Relaxed structures: ScAlSe3

Sheets with different numbers of (0001) layers were taken from layered ScAlSe3, stacked as in the bulk. Indices refer to the conventional cell of the ordered crystal (P3m1). Each sheet stands free in vacuum, and its atoms and in-plane lattice relaxed.

ScAlSe3 (P3m1), relaxed in r2SCAN+D3(BJ) (VASP):
{"group": "P3m1", "cell": {"a": 3.854, "c": 9.49}, "sites": [["Al", "1a", 0, 0, 0.5965], ["Sc", "1b", "1/3", "2/3", 0.1798], ["Se", "1a", 0, 0, 0.3526], ["Se", "1b", "1/3", "2/3", 0.7038], ["Se", "1c", "2/3", "1/3", 0.035]]}

ScAlSe3 (P3m1), relaxed in rev-vdW-DF2 (Quantum ESPRESSO):
{"group": "P3m1", "cell": {"a": 3.866, "c": 9.523}, "sites": [["Al", "1a", 0, 0, 0.5963], ["Sc", "1b", "1/3", "2/3", 0.179], ["Se", "1a", 0, 0, 0.3505], ["Se", "1b", "1/3", "2/3", 0.7075], ["Se", "1c", "2/3", "1/3", 0.0343]]}

ScAlSe3 (P3m1), relaxed in LDA (GPAW):
{"group": "P3m1", "cell": {"a": 3.796, "c": 9.304}, "sites": [["Al", "1a", 0, 0, 0.5983], ["Sc", "1b", "1/3", "2/3", 0.1774], ["Se", "1a", 0, 0, 0.3493], ["Se", "1b", "1/3", "2/3", 0.7119], ["Se", "1c", "2/3", "1/3", 0.0308]]}

A sheet of ScAlSe3 (P3m1), 1 layer, relaxed in r2SCAN+D3(BJ) (VASP):
5
Lattice="3.8569 0 0 -1.9284 3.3401 0 0 0 19.4179" pbc="T T F"
Se 1.928 1.113 6.529
Sc 0 2.227 7.869
Se 0 0 9.55
Al 0 0 11.835
Se 0 2.227 12.892

A sheet of ScAlSe3 (P3m1), 1 layer, relaxed in rev-vdW-DF2 (Quantum ESPRESSO):
5
Lattice="3.8658 0 0 -1.9329 3.3479 0 0 0 19.4179" pbc="T T F"
Se 1.933 1.116 6.518
Sc 0 2.232 7.859
Se 0 0 9.529
Al 0 0 11.84
Se 0 2.232 12.93

A sheet of ScAlSe3 (P3m1), 1 layer, relaxed in LDA (GPAW):
5
Lattice="3.7947 0 0 -1.8973 3.2863 0 0 0 19.4179" pbc="T T F"
Se 1.897 1.095 6.564
Sc 0 2.191 7.888
Se 0 0 9.523
Al 0 0 11.808
Se 0 2.191 12.893
